Relaxed point defects in AgInMg2Te4 (I-42m)

Each is one defect in a periodic cell, named by the atoms that it adds and removes. Nearby atoms may have rearranged, and its site needn't be the most stable one. Unless it was free, the lattice is the bulk crystal's, which may come from another functional.

Si in place of one In atom (Ag6In5Mg12SiTe24, charge -1), relaxed in r2SCAN+rVV10:
48
Lattice="3.242 -9.7259 -6.3593 3.242 9.7259 -6.3593 9.7259 -3.242 6.3593" pbc="T T T"
Mg 9.739 -0.042 -9.551
Mg 6.547 -3.234 -9.528
Mg 6.431 3.257 -9.531
Te 4.873 -4.852 -7.97
Te 8.171 -1.646 -7.991
Te 4.833 1.68 -7.969
Ag 9.715 -3.26 -6.369
Ag 3.268 -3.206 -6.369
Si 6.415 -0.077 -6.414
In 6.48 -6.488 -6.35
Ag 16.161 -3.23 -6.266
In 12.947 0.005 -6.346
Ag 9.716 3.182 -6.303
In 6.487 6.462 -6.347
Te 11.305 -1.617 -4.77
Te 8.039 1.541 -4.82
Te 4.867 4.827 -4.756
Te 4.858 -8.093 -4.722
Te 8.093 -4.853 -4.739
Te 14.555 -4.876 -4.695
Te 4.815 -1.654 -4.669
Mg 9.726 -6.472 -3.177
Mg 6.424 -3.26 -3.151
Mg 12.963 -3.165 -3.16
Mg 9.68 0.024 -3.209
Mg 6.517 3.186 -3.221
Mg 12.97 3.213 -3.154
Mg 9.713 6.472 -3.172
Mg 3.21 -0.07 -3.132
Te 11.337 -11.356 -1.586
Te 8.099 -8.104 -1.619
Te 4.86 -4.914 -1.567
Te 11.348 -4.841 -1.611
Te 8.109 -1.643 -1.611
Te 4.843 1.62 -1.618
Te 11.335 1.588 -1.59
Te 8.087 4.84 -1.608
Te 1.558 -1.63 -1.526
In 9.723 -3.247 0.024
Ag 6.501 0.018 -0.041
Ag 12.951 -0.026 0.023
In 9.732 3.243 -0.006
Te 11.351 -8.073 1.57
Te 8.101 -4.887 1.624
Te 4.906 -1.617 1.57
Te 11.344 -1.637 1.648
Te 8.098 1.618 1.609
Mg 9.719 0.002 3.198

Si in place of one In atom (Ag12In11Mg24SiTe48, charge +1), relaxed in r2SCAN+rVV10:
96
Lattice="-9.7259 -9.7259 -6.3593 9.7259 -9.7259 -6.3593 6.4839 -6.4839 12.7186" pbc="T T T"
Te 1.616 -17.837 -11.12
Mg 0.051 -16.223 -9.504
Te 1.628 -14.558 -7.955
Te -4.834 -14.596 -7.949
Te 1.498 -20.938 -7.799
Te -1.496 -17.946 -7.804
Si 0.004 -19.436 -6.362
Ag 3.199 -16.227 -6.383
In 6.47 -12.984 -6.37
In 0.001 -12.911 -6.36
Ag 3.246 -22.66 -6.343
Ag -3.224 -16.212 -6.346
In -6.476 -12.952 -6.35
Ag -3.257 -9.717 -6.336
Te 1.494 -17.95 -4.906
Te 4.891 -21.064 -4.77
Te -1.629 -14.555 -4.774
Te 4.827 -14.618 -4.76
Te 1.64 -11.305 -4.762
Te 8.11 -11.339 -4.761
Te -1.608 -8.09 -4.781
Te -4.902 -11.312 -4.715
Te 4.912 -8.111 -4.702
Mg 3.223 -19.497 -3.213
Mg -0.054 -16.217 -3.218
Mg 6.47 -16.221 -3.181
Mg 3.227 -12.967 -3.188
Mg -3.245 -12.928 -3.175
Mg 0.008 -9.695 -3.183
Mg -3.22 -6.467 -3.195
Mg 3.253 -6.479 -3.171
Mg 9.681 -12.937 -3.137
Mg 6.508 -9.771 -3.135
Mg -6.502 -9.671 -3.134
Te 4.881 -24.316 -1.602
Te 1.621 -21.063 -1.586
Te 4.824 -17.854 -1.634
Te -1.613 -17.83 -1.601
Te 1.604 -14.628 -1.65
Te 8.089 -14.589 -1.59
Te -4.884 -14.546 -1.613
Te 4.855 -11.356 -1.585
Te -1.593 -11.336 -1.606
Te -4.846 -8.081 -1.592
Te 1.615 -8.073 -1.591
Te -1.6 -4.862 -1.597
In 3.266 -22.706 0.014
Ag 6.452 -19.455 0.003
Ag 0.01 -19.438 0.01
In -3.251 -16.184 0.003
In 3.247 -16.204 -0.01
In 9.73 -16.226 -0.01
Ag 0.019 -12.979 -0.023
Ag 6.516 -12.936 0.008
In -3.198 -9.704 -0.003
In 3.214 -9.72 -0.006
Ag 0.025 -6.449 0.025
Te 8.238 -11.201 1.45
Te 4.879 -21.106 1.647
Te 1.639 -17.828 1.602
Te 8.088 -17.829 1.589
Te -1.6 -14.582 1.592
Te 4.888 -14.555 1.59
Te 11.356 -14.585 1.579
Te 1.614 -11.355 1.593
Te -1.596 -8.08 1.608
Te 4.847 -8.08 1.58
Te 1.612 -4.799 1.648
Mg 9.778 -12.937 3.145
Mg 6.5 -9.661 3.135
Mg 3.258 -19.444 3.189
Mg 9.743 -19.429 3.161
Mg 0.019 -16.202 3.179
Mg 6.494 -16.191 3.179
Mg 12.982 -16.205 3.178
Mg -3.218 -12.969 3.186
Mg 3.253 -12.949 3.176
Mg 0.008 -9.721 3.178
Mg 3.228 -6.461 3.183
Te 8.139 -14.543 4.717
Te 4.918 -11.322 4.704
Te -1.606 -17.823 4.751
Te 4.85 -17.79 4.763
Te 11.346 -17.807 4.762
Te 1.642 -14.579 4.757
Te -1.622 -11.327 4.764
Te 1.639 -8.108 4.754
Ag -3.231 -16.215 6.348
In 6.506 -12.946 6.346
Ag 3.278 -9.728 6.33
Ag 9.748 -16.16 6.363
In 0.019 -12.951 6.351
Te 1.647 -11.327 7.945
Te 8.13 -11.338 7.959
Te 4.871 -8.106 7.953
Mg 6.5 -9.722 9.536

Si in place of one In atom (Ag12In11Mg24SiTe48, atomic moments summing to 0.6 μB), relaxed in r2SCAN+rVV10:
96
Lattice="-9.7259 -9.7259 -6.3593 9.7259 -9.7259 -6.3593 6.4839 -6.4839 12.7186" pbc="T T T"
Te 1.617 -17.835 -11.107
Mg -0.003 -16.222 -9.513
Te -4.856 -14.592 -7.957
Te 1.628 -14.583 -7.957
Te 1.574 -21.021 -7.883
Te -1.57 -17.873 -7.884
Ag 3.218 -16.232 -6.357
In -6.482 -12.959 -6.356
In 0.001 -12.949 -6.362
Ag -3.246 -9.72 -6.352
In 6.483 -12.967 -6.35
Te 4.873 -21.077 -4.761
Te 1.55 -17.9 -4.845
Te -1.626 -14.578 -4.763
Te 4.847 -14.604 -4.762
Te 1.63 -11.329 -4.761
Te -1.62 -8.1 -4.762
Te -4.872 -11.328 -4.745
Te 8.109 -11.34 -4.746
Te 4.878 -8.108 -4.745
Mg 3.216 -19.456 -3.218
Mg -0.005 -16.234 -3.22
Mg 6.479 -16.212 -3.18
Mg -3.242 -12.955 -3.181
Mg 3.239 -12.969 -3.185
Mg 0.003 -9.717 -3.181
Mg -3.236 -6.476 -3.178
Mg 3.245 -6.482 -3.181
Mg 9.732 -12.944 -3.15
Mg -6.501 -9.726 -3.146
Mg 6.505 -9.715 -3.148
Te 4.871 -24.32 -1.6
Te 1.62 -21.067 -1.605
Te 4.847 -17.846 -1.625
Te -4.868 -14.578 -1.61
Te 1.609 -14.606 -1.631
Te 8.099 -14.587 -1.603
Te 4.865 -11.354 -1.603
Te -1.606 -11.348 -1.603
Te -4.857 -8.098 -1.6
Te 1.616 -8.093 -1.601
Te -1.611 -4.861 -1.593
In 3.248 -22.69 0
Ag 0.006 -19.449 -0.003
Ag 6.469 -19.447 -0.004
In -3.236 -16.213 -0.011
In 3.246 -16.206 -0.016
In 9.728 -16.209 -0.005
Ag -6.478 -12.959 -0.007
Ag 0.012 -12.981 -0.015
Ag 6.514 -12.94 0.007
In -3.227 -9.72 -0.001
In 3.233 -9.731 -0.007
Si 9.722 -9.726 -0.011
Ag 0.01 -6.475 0.008
Ag 6.484 -6.491 0.004
Ag 0.002 -0.001 0.005
Te 8.169 -11.281 1.531
Te 4.871 -21.076 1.612
Te 1.625 -17.827 1.595
Te 8.098 -17.83 1.595
Te -1.611 -14.59 1.592
Te 4.873 -14.572 1.583
Te 11.355 -14.586 1.595
Te 1.613 -11.358 1.597
Te -1.608 -8.097 1.605
Te 4.853 -8.104 1.596
Te 1.612 -4.844 1.614
Mg 6.499 -9.726 3.149
Mg 3.244 -19.448 3.18
Mg 9.729 -19.444 3.177
Mg 0.006 -16.208 3.178
Mg 6.485 -16.197 3.173
Mg 12.972 -16.209 3.178
Mg -3.232 -12.974 3.182
Mg 3.246 -12.968 3.176
Mg 9.73 -12.946 3.152
Mg 0.002 -9.73 3.182
Mg 3.234 -6.479 3.179
Te 8.122 -14.575 4.741
Te 4.876 -11.339 4.737
Te 8.115 -8.115 4.745
Te -1.622 -17.82 4.754
Te 4.855 -17.81 4.756
Te 11.347 -17.823 4.761
Te 1.628 -14.588 4.76
Te -1.625 -11.342 4.764
Te 1.629 -8.112 4.76
Ag 9.735 -16.191 6.358
In 0 -12.969 6.365
In 6.49 -12.963 6.35
Ag 3.255 -9.733 6.35
Te 1.63 -11.34 7.958
Te 8.113 -11.342 7.955
Te 4.865 -8.109 7.955
Mg 6.488 -9.725 9.539
